Relaxed surfaces of LiCaBi (Pnma)

Miller indices refer to the conventional cell with roughly a = 7.7 Å, b = 4.7 Å, c = 8.4 Å. A slab's termination, or an adsorbate's site, needn't be the most stable one. Unless it was free, the lattice is the bulk crystal's, which may come from another functional.

A (210) slab (16 Bi, 16 Ca and 16 Li atoms), relaxed in r2SCAN+rVV10:
48
Lattice="8.4414 0 0 0 12.1811 0 0 0 25.699" pbc="T T F"
Bi 5.191 0.375 7.491
Bi 7.471 6.466 7.491
Ca 6.811 3.28 7.759
Ca 5.851 9.37 7.759
Li 4.864 6.056 8.272
Li 7.798 12.147 8.272
Li 3.587 2.368 8.509
Li 0.633 8.458 8.509
Ca 1.551 5.302 9.121
Ca 2.669 11.393 9.121
Bi 0.908 2.064 9.203
Bi 3.313 8.155 9.203
Bi 4.978 4.035 10.408
Bi 7.684 10.125 10.408
Ca 5.926 0.847 10.664
Ca 6.736 6.937 10.664
Li 7.826 3.456 11.168
Li 4.836 9.547 11.168
Li 0.627 0.171 11.479
Li 3.594 6.261 11.479
Ca 2.498 2.762 12.063
Ca 1.723 8.853 12.063
Bi 0.83 5.656 12.264
Bi 3.39 11.747 12.264
Bi 7.611 1.592 13.435
Bi 5.051 7.682 13.435
Ca 5.944 4.486 13.636
Ca 6.718 10.576 13.636
Li 4.848 0.986 14.22
Li 7.815 7.077 14.22
Li 0.616 3.792 14.531
Li 3.605 9.882 14.531
Ca 1.706 0.31 15.035
Ca 2.515 6.401 15.035
Bi 3.463 3.213 15.291
Bi 0.757 9.304 15.291
Bi 7.534 5.184 16.496
Bi 5.128 11.274 16.496
Ca 6.89 1.946 16.578
Ca 5.772 8.036 16.578
Li 4.854 4.88 17.19
Li 7.808 10.971 17.19
Li 3.577 1.191 17.427
Li 0.644 7.282 17.427
Ca 1.63 3.968 17.94
Ca 2.59 10.059 17.94
Bi 0.97 0.782 18.208
Bi 3.25 6.873 18.208

A (111) slab (12 Bi, 12 Ca and 12 Li atoms), relaxed in r2SCAN+rVV10:
36
Lattice="9.0644 0 0 2.435 9.3488 0 0 0 25.71" pbc="T T F"
Li 8.862 0.142 7.611
Li 5.247 5.741 8.05
Ca 7.481 8.289 8.023
Bi 4.513 8.618 8.705
Bi 3.5 3.898 8.985
Ca 1.937 6.57 9.321
Bi 7.937 5.542 9.371
Ca 9.666 2.796 9.518
Bi 7.045 0.697 9.565
Li 6.125 3.425 9.952
Ca 3.842 1.229 10.797
Li 2.901 9.201 11.001
Ca 5.191 6.421 11.187
Li 8.724 7.762 11.151
Li 2.909 4.205 11.712
Bi 2.163 6.903 12.538
Bi 1.131 2.196 12.669
Ca 8.486 4.935 12.701
Ca 7.208 0.961 13.009
Bi 5.498 3.699 13.041
Bi 6.901 8.342 13.172
Li 3.72 1.69 13.998
Ca 3.874 8.823 14.523
Li 9.404 7.482 14.559
Li 6.164 6.043 14.709
Ca 2.787 4.667 14.913
Li 9.568 2.471 15.758
Bi 8.649 5.198 16.145
Ca 6.028 3.1 16.192
Bi 7.757 0.354 16.339
Ca 7.127 8.675 16.389
Bi 3.129 1.998 16.725
Bi 4.552 6.627 17.005
Li 1.382 0.154 17.66
Ca 10.648 6.955 17.687
Li 6.832 5.754 18.099

A (102) slab (12 Bi, 12 Ca and 12 Li atoms), relaxed in r2SCAN+rVV10:
36
Lattice="4.6981 0 0 0 17.6529 0 0 0 26.0871" pbc="T T F"
Li 1.175 17.482 7.605
Ca 3.524 2.718 8.19
Li 3.524 10.292 8.246
Bi 3.524 17.336 8.958
Ca 3.524 6.713 9.139
Bi 1.175 8.812 9.128
Bi 1.175 4.25 9.455
Bi 3.524 12.803 9.534
Ca 1.175 14.864 9.736
Li 1.175 11.518 10.054
Ca 1.175 1.196 10.938
Li 3.524 4.165 11.217
Li 1.175 6.963 11.285
Ca 3.524 9.677 11.423
Li 3.524 16.827 11.898
Ca 3.524 13.278 12.605
Bi 3.524 6.617 12.718
Bi 1.175 15.694 12.955
Bi 3.524 1.959 13.132
Bi 1.175 11.036 13.369
Ca 1.175 4.375 13.482
Li 1.175 0.826 14.189
Ca 1.175 7.976 14.664
Li 3.524 10.69 14.802
Li 1.175 13.488 14.87
Ca 3.524 16.456 15.149
Li 3.524 6.135 16.033
Ca 3.524 2.789 16.351
Bi 1.175 4.85 16.553
Bi 3.524 13.403 16.632
Ca 1.175 10.94 16.948
Bi 3.524 8.841 16.959
Bi 1.175 0.317 17.129
Li 1.175 7.361 17.841
Ca 1.175 14.935 17.897
Li 3.524 0.171 18.482

A (212) slab (20 Bi, 20 Ca and 20 Li atoms), relaxed in r2SCAN+rVV10:
60
Lattice="11.4608 0 0 5.2433 10.9949 0 0 0 27.2886" pbc="T T F"
Bi 7.265 0.396 7.482
Ca 9.007 2.987 8.064
Li 5.593 2.429 8.282
Ca 12.669 8.238 8.304
Li 14.89 10.594 8.535
Bi 4.351 7.987 8.627
Bi 11.539 5.078 8.843
Li 12.297 2.435 9.018
Li 10.296 10.601 8.989
Ca 3.361 5.018 9.295
Ca 6.458 10.054 9.836
Bi 3.349 1.615 9.896
Bi 7.007 4.373 9.984
Ca 9.211 6.729 10.454
Li 5.651 6.697 10.749
Ca 7.211 1.123 10.764
Bi 10.441 1.037 10.919
Li 9.76 3.747 11.014
Bi 11.458 8.996 11.282
Li 12.223 6.24 11.409
Ca 14.744 8.811 11.591
Li 4.887 3.285 11.662
Ca 12.788 3.109 12.103
Bi 3.402 5.588 12.513
Bi 7.15 8.369 12.463
Ca 9.161 10.966 12.646
Ca 7.115 5.087 13.226
Li 5.58 10.637 13.175
Bi 10.369 5.033 13.435
Li 9.807 7.811 13.476
Li 12.14 10.164 13.812
Bi 6.335 1.947 13.854
Ca 9.589 1.893 14.063
Li 4.907 7.338 14.113
Ca 12.786 7.009 14.643
Bi 1.841 1.392 14.776
Bi 14.797 9.606 14.826
Ca 3.917 3.871 15.185
Li 11.817 3.695 15.627
Ca 7.204 9.164 15.698
Li 4.482 0.74 15.879
Bi 10.49 8.978 16.007
Li 6.945 3.233 16.274
Bi 6.263 5.943 16.369
Li 11.053 0.283 16.539
Ca 9.493 5.857 16.525
Ca 7.493 0.251 16.835
Bi 9.697 2.607 17.305
Bi 13.355 5.365 17.393
Ca 4.029 7.921 17.453
Ca 1.882 1.962 17.994
Li 4.407 4.545 18.271
Li 11.651 7.374 18.3
Bi 5.165 1.902 18.445
Bi 6.136 9.988 18.661
Li 7.057 7.381 18.754
Li 11.112 4.551 19.006
Ca 9.279 9.737 18.985
Ca 7.698 3.993 19.225
Bi 9.439 6.584 19.807

A (112) slab (16 Bi, 16 Ca and 16 Li atoms), relaxed in r2SCAN+rVV10:
48
Lattice="9.0644 0 0 -4.1944 11.6545 0 0 0 25.3934" pbc="T T F"
Li 7.575 2.598 7.485
Bi 5.325 8.989 7.511
Bi 5.878 0.49 7.835
Li 4.424 11.553 7.767
Ca -1.273 10.945 7.966
Li 4.741 6.438 8.112
Ca 0.895 4.878 8.216
Li -1.561 7.623 8.431
Bi 1.297 1.91 8.741
Ca 2.495 9.247 8.947
Ca 4.35 2.946 8.972
Bi 6.987 4.948 9.052
Bi 2.779 6.156 10.308
Li 1.097 11.609 10.549
Ca 7.646 2.069 10.701
Bi -0.515 9.319 10.693
Ca 5.475 8.196 10.779
Li 2.061 3.468 11.114
Li 5.322 4.905 11.376
Ca -0.365 6.115 11.644
Ca 1.86 0.269 11.671
Bi 3.699 10.659 11.818
Li 1.95 8.438 12.021
Bi 4.588 2.256 12.142
Bi 0.282 3.285 13.251
Li -1.275 8.757 13.373
Bi 6.041 6.536 13.576
Ca 3.01 5.272 13.722
Ca 1.041 11.08 13.75
Li 8.613 0.635 14.017
Li 2.809 2.072 14.279
Ca 4.265 8.999 14.614
Ca 6.288 3.471 14.693
Bi 1.19 7.876 14.701
Li -0.421 5.586 14.844
Bi -2.104 11.039 15.086
Bi 6.947 0.592 16.342
Ca 0.52 2.595 16.421
Ca -1.82 7.947 16.447
Bi 3.573 3.63 16.653
Li 2.237 9.572 16.962
Ca 3.975 0.663 17.178
Li 4.999 10.757 17.281
Ca 1.948 6.25 17.428
Bi -1.008 5.05 17.558
Li 5.316 5.642 17.627
Li 6.36 2.942 17.909
Bi 4.415 8.206 17.883

A (013) slab (20 Bi, 20 Ca and 20 Li atoms), relaxed in r2SCAN+rVV10:
60
Lattice="7.7519 0 0 0 16.4288 0 0 0 25.3628" pbc="T T F"
Li 1.04 7.018 7.537
Li 2.835 15.232 7.537
Bi 1.763 4.354 7.584
Bi 2.113 12.569 7.584
Li 6.731 4.975 7.775
Li 4.897 13.189 7.775
Ca 7.705 1.741 7.873
Bi 6.031 7.648 7.943
Ca 3.923 9.955 7.873
Bi 5.596 15.863 7.943
Ca 3.821 2.054 8.415
Ca 0.054 10.269 8.415
Ca 3.757 5.876 9.618
Ca 0.119 14.09 9.618
Bi 1.721 0.493 10.203
Li 1.185 3.369 10.187
Bi 2.155 8.707 10.203
Li 2.691 11.583 10.187
Bi 5.938 3.481 10.292
Bi 5.69 11.695 10.292
Li 6.456 0.612 10.439
Li 5.172 8.826 10.439
Ca 7.651 6.352 10.61
Ca 3.977 14.566 10.61
Ca 3.756 1.882 12.384
Ca 0.12 10.096 12.384
Bi 2.041 4.736 12.476
Bi 1.835 12.951 12.476
Li 4.933 4.976 12.707
Li 2.819 7.423 12.656
Li 6.695 13.19 12.707
Li 1.057 15.637 12.656
Bi 5.711 7.662 12.887
Bi 5.917 15.876 12.887
Ca 7.632 2.302 12.978
Ca 3.996 10.517 12.978
Ca 0.101 6.046 14.753
Ca 3.775 14.261 14.753
Li 2.58 3.572 14.924
Li 1.296 11.787 14.924
Bi 2.062 0.703 15.071
Bi 1.814 8.918 15.071
Li 5.061 0.815 15.176
Bi 5.596 3.691 15.16
Li 6.567 9.029 15.176
Bi 6.031 11.906 15.16
Ca 3.995 6.523 15.745
Ca 7.633 14.737 15.745
Ca 7.697 2.13 16.948
Ca 3.93 10.344 16.948
Bi 1.72 4.75 17.42
Bi 2.155 12.964 17.42
Ca 3.829 2.443 17.49
Ca 0.047 10.657 17.49
Li 1.021 7.424 17.588
Li 2.855 15.638 17.588
Li 6.711 5.381 17.825
Bi 5.989 8.044 17.779
Li 4.916 13.595 17.825
Bi 5.639 16.259 17.779

A (101) slab (8 Bi, 8 Ca and 8 Li atoms), relaxed in r2SCAN+rVV10:
24
Lattice="4.6981 0 0 0 11.4608 0 0 0 24.5198" pbc="T T F"
Bi 1.175 11.316 7.623
Ca 3.524 2.107 7.673
Ca 1.175 8.261 7.979
Li 3.524 5.734 8.287
Bi 1.175 4.381 8.498
Li 3.524 10.683 8.94
Li 1.175 1.74 9.852
Bi 3.524 8.011 10.146
Li 1.175 6.456 10.646
Ca 3.524 4.258 11.037
Ca 1.175 10.25 11.118
Bi 3.524 1.098 11.35
Bi 1.175 5.119 13.17
Ca 3.524 7.428 13.401
Ca 1.175 1.96 13.483
Li 3.524 11.223 13.874
Bi 1.175 9.667 14.374
Li 3.524 4.477 14.668
Li 1.175 6.996 15.58
Bi 3.524 1.836 16.022
Li 1.175 0.484 16.233
Ca 3.524 9.418 16.541
Ca 1.175 4.111 16.847
Bi 3.524 6.362 16.897

A (310) slab (20 Bi, 20 Ca and 20 Li atoms), relaxed in r2SCAN+rVV10:
60
Lattice="8.4414 0 0 0 16.0853 0 0 0 27.3296" pbc="T T F"
Ca 6.779 14.474 7.716
Bi 5.163 11.841 7.883
Li 3.514 14.165 8.426
Ca 5.823 8.78 8.765
Li 7.788 11.501 8.788
Bi 7.447 5.929 8.999
Bi 0.885 13.738 9.244
Li 0.607 8.067 9.669
Ca 2.664 11.054 9.697
Bi 5.189 0.039 9.931
Ca 6.827 2.944 9.908
Li 4.838 5.653 9.886
Bi 3.287 7.878 10.392
Li 3.539 2.125 10.807
Li 7.924 15.659 10.792
Ca 1.522 5.094 10.863
Ca 5.979 12.967 10.917
Bi 7.645 10.002 11.24
Bi 0.867 1.939 11.547
Ca 2.538 15.097 11.737
Li 0.636 12.4 11.83
Ca 6.708 6.941 12.078
Li 4.825 9.609 12.064
Bi 4.96 4.048 12.368
Bi 3.419 12.008 12.69
Li 3.569 6.437 12.993
Ca 6.004 0.954 13.105
Ca 1.717 9.102 13.061
Li 7.788 3.65 13.259
Bi 7.645 14.188 13.467
Bi 0.797 6.014 13.862
Li 0.653 0.467 14.07
Ca 2.438 3.163 14.224
Ca 6.724 11.1 14.269
Li 4.873 13.765 14.336
Bi 5.022 8.193 14.64
Bi 3.481 0.068 14.962
Li 3.617 10.592 15.266
Ca 1.734 13.261 15.251
Li 7.805 7.802 15.5
Ca 5.903 5.105 15.592
Bi 7.575 2.178 15.783
Bi 0.796 10.2 16.089
Ca 2.462 7.235 16.412
Li 4.902 1.991 16.522
Li 0.517 4.542 16.537
Ca 6.92 15.107 16.467
Bi 5.155 12.324 16.937
Ca 1.615 1.173 17.422
Bi 3.252 4.077 17.398
Li 3.604 14.548 17.444
Ca 5.777 9.148 17.632
Li 7.835 12.134 17.66
Bi 7.557 6.464 18.085
Bi 0.995 14.273 18.331
Li 0.654 8.7 18.541
Ca 2.619 11.421 18.565
Li 4.928 6.037 18.904
Bi 3.278 8.361 19.446
Ca 1.662 5.728 19.613

A (211) slab (16 Bi, 16 Ca and 16 Li atoms), relaxed in r2SCAN+rVV10:
48
Lattice="9.6607 0 0 -4.5694 11.2916 0 0 0 26.9954" pbc="T T F"
Li 5.104 11.17 7.622
Bi 5.063 2.533 8.773
Bi 0.14 2.288 8.89
Li 2.589 3.511 9.259
Li 2.531 7.699 9.288
Ca 2.842 0.242 9.404
Ca -0.104 5.517 9.395
Bi 4.959 9.018 9.371
Ca 2.229 11.232 9.363
Ca 5.261 5.652 9.581
Bi 0.092 8.813 9.748
Li 7.425 2.878 10.285
Li -0.041 0.139 10.957
Bi 2.63 5.466 11.431
Bi -2.107 5.276 11.816
Ca -2.547 8.562 11.759
Ca 4.637 2.707 11.99
Li 0.29 6.994 12.091
Ca 0.464 3.072 12.166
Ca 3.019 8.776 12.22
Li 0.219 10.368 12.194
Bi 7.251 0.724 12.501
Bi 2.356 0.467 12.597
Li 5.102 5.803 13.11
Li 7.365 3.152 13.885
Bi 0.451 8.488 14.399
Bi 5.216 8.23 14.494
Ca 9.449 0.179 14.775
Ca 2.343 5.883 14.829
Li -1.982 9.878 14.802
Li 2.517 1.96 14.904
Ca -1.83 6.248 15.006
Ca 5.353 0.393 15.237
Bi 4.914 3.679 15.179
Bi 0.177 3.488 15.565
Li 2.847 8.816 16.038
Li 5.042 6.077 16.711
Bi 2.715 0.142 17.248
Ca 7.207 3.303 17.414
Ca 2.911 3.438 17.6
Ca -0.035 8.713 17.591
Ca 5.669 9.014 17.633
Bi 2.939 11.228 17.625
Li 0.276 1.256 17.708
Li 0.217 5.443 17.736
Bi 2.667 6.666 18.106
Bi -2.257 6.421 18.223
Li 2.795 9.076 19.373

A (100) slab (8 Bi, 8 Ca and 8 Li atoms), relaxed in r2SCAN+rVV10:
24
Lattice="4.6981 0 0 0 8.4414 0 0 0 30.3606" pbc="T T F"
Ca 1.175 1.622 7.862
Li 1.175 5.014 8.624
Bi 3.524 3.312 9.046
Bi 1.175 7.608 9.597
Li 3.524 0.547 10.176
Ca 3.524 5.918 11.127
Ca 1.175 2.432 11.433
Li 1.175 7.809 12.517
Bi 3.524 0.863 13.154
Bi 1.175 5.033 13.334
Li 3.524 3.612 14.013
Ca 3.524 6.711 15.065
Ca 1.175 1.731 15.296
Li 1.175 4.829 16.347
Bi 3.524 3.409 17.026
Bi 1.175 7.578 17.207
Li 3.524 0.632 17.843
Ca 3.524 6.009 18.928
Ca 1.175 2.524 19.234
Li 1.175 7.894 20.185
Bi 3.524 0.834 20.763
Bi 1.175 5.129 21.314
Li 3.524 3.427 21.737
Ca 3.524 6.82 22.499

A (102) slab (12 Bi, 12 Ca and 12 Li atoms), relaxed in r2SCAN+rVV10:
36
Lattice="4.6981 0 0 0 17.6529 0 0 0 26.1941" pbc="T T F"
Li 3.524 14.955 7.688
Ca 3.524 2.59 8.152
Li 3.524 10.314 8.344
Ca 3.524 6.693 9.113
Bi 3.524 17.318 9.119
Bi 1.175 8.837 9.225
Bi 1.175 4.259 9.371
Bi 3.524 12.923 9.519
Ca 1.175 15.122 9.992
Li 1.175 11.592 10.092
Ca 1.175 1.198 10.859
Li 3.524 4.161 11.168
Li 1.175 6.855 11.301
Ca 3.524 9.628 11.516
Li 3.524 16.884 12.038
Ca 3.524 13.339 12.674
Bi 3.524 6.581 12.806
Bi 3.524 1.993 13.057
Bi 1.175 15.66 13.137
Bi 1.175 11.072 13.388
Ca 1.175 4.314 13.52
Li 1.175 0.769 14.156
Ca 1.175 8.025 14.678
Li 3.524 10.798 14.893
Li 1.175 13.491 15.027
Ca 3.524 16.455 15.335
Li 3.524 6.061 16.102
Ca 3.524 2.531 16.202
Bi 1.175 4.73 16.675
Bi 3.524 13.394 16.823
Bi 3.524 8.816 16.969
Bi 1.175 0.335 17.075
Ca 1.175 10.96 17.081
Li 1.175 7.339 17.85
Ca 1.175 15.063 18.042
Li 1.175 2.697 18.506

A (203) slab (20 Bi, 20 Ca and 20 Li atoms), relaxed in r2SCAN+rVV10:
60
Lattice="4.6981 0 0 0 28.7378 0 0 0 26.4904" pbc="T T F"
Li 3.524 28.184 7.499
Li 1.175 6.742 7.816
Ca 3.524 24.391 7.819
Bi 1.175 22.136 8.22
Bi 1.175 26.631 8.239
Ca 3.524 9.578 8.721
Bi 3.524 1.859 9.153
Bi 3.524 6.473 9.159
Ca 1.175 19.241 9.162
Li 1.175 0.511 9.257
Ca 1.175 3.878 9.629
Li 3.524 21.797 9.61
Li 3.524 16.929 10
Li 1.175 24.443 10.025
Bi 1.175 10.975 10.159
Ca 3.524 13.424 10.193
Bi 1.175 15.621 10.376
Ca 3.524 27.245 10.551
Ca 1.175 7.736 11.285
Bi 3.524 19.435 11.352
Bi 3.524 24.138 11.627
Ca 1.175 21.814 11.82
Li 3.524 10.629 11.918
Li 3.524 5.596 12.02
Li 1.175 18.061 12.175
Ca 3.524 1.962 12.263
Li 1.175 13.44 12.362
Bi 1.175 28.414 12.804
Bi 1.175 4.324 12.929
Ca 3.524 15.989 13.004
Ca 1.175 25.295 13.487
Bi 3.524 8.222 13.561
Bi 3.524 12.87 13.687
Li 3.524 27.844 14.129
Ca 1.175 10.584 14.227
Li 3.524 23.223 14.315
Li 1.175 6.951 14.47
Li 1.175 1.917 14.572
Ca 3.524 19.47 14.671
Bi 1.175 17.146 14.863
Bi 1.175 21.849 15.138
Ca 3.524 4.81 15.205
Ca 1.175 14.039 15.94
Bi 3.524 25.663 16.114
Bi 3.524 1.571 16.331
Ca 1.175 27.86 16.298
Li 3.524 16.841 16.465
Li 1.175 24.355 16.49
Ca 3.524 8.668 16.862
Li 1.175 19.487 16.881
Li 3.524 12.035 17.233
Bi 1.175 6.073 17.332
Bi 1.175 10.687 17.337
Ca 3.524 22.043 17.328
Ca 1.175 2.968 17.769
Bi 3.524 14.653 18.251
Bi 3.524 19.148 18.271
Li 3.524 5.805 18.674
Ca 1.175 16.893 18.672
Li 1.175 13.1 18.992
